Relaxed crystal structures

SiC (R3m), relaxed in HSE06:
{"group": "R3m", "cell": {"a": 3.074, "c": 67.876}, "sites": [["Si", "3a", 0, 0, 0], ["Si", "3a", 0, 0, 0.0741], ["Si", "3a", 0, 0, 0.1482], ["Si", "3a", 0, 0, 0.2223], ["Si", "3a", 0, 0, 0.2963], ["Si", "3a", 0, 0, 0.4445], ["Si", "3a", 0, 0, 0.5926], ["Si", "3a", 0, 0, 0.7037], ["Si", "3a", 0, 0, 0.8519], ["C", "3a", 0, 0, 0.0278], ["C", "3a", 0, 0, 0.1019], ["C", "3a", 0, 0, 0.176], ["C", "3a", 0, 0, 0.25], ["C", "3a", 0, 0, 0.3241], ["C", "3a", 0, 0, 0.4723], ["C", "3a", 0, 0, 0.6205], ["C", "3a", 0, 0, 0.7316], ["C", "3a", 0, 0, 0.8798]]}

As2S5 (Fdd2), relaxed in HSE06:
{"group": "Fdd2", "cell": {"a": 11.446, "b": 22.987, "c": 6.957}, "sites": [["As", "16b", 0.0842, 0.0594, 0], ["S", "8a", 0, 0, 0.2196], ["S", "16b", 0.0479, 0.1447, 0.1488], ["S", "16b", 0.0659, 0.4382, 0.2745]]}

W5N6 (P63/mcm), relaxed in HSE06:
{"group": "P6_3/mcm", "cell": {"a": 4.855, "c": 11.182}, "sites": [["W", "2a", 0, 0, 0.25], ["W", "4c", "1/3", "2/3", 0.25], ["W", "4d", "1/3", "2/3", 0], ["N", "12k", 0.3329, 0, 0.1313]]}

W5N6 (P63/mcm), relaxed in HSE06:
{"group": "P6_3/mcm", "cell": {"a": 4.87, "c": 11.132}, "sites": [["W", "6g", 0.6727, 0, 0.25], ["W", "4d", "1/3", "2/3", 0], ["N", "12k", 0.3384, 0, 0.133]]}

YF3 (Pnma), relaxed in HSE06:
{"group": "Pnma", "cell": {"a": 6.222, "b": 6.872, "c": 4.628}, "sites": [["Y", "4c", 0.1346, 0.25, 0.0441], ["F", "4c", 0.468, 0.25, 0.8815], ["F", "8d", 0.1619, 0.5638, 0.8564]]}
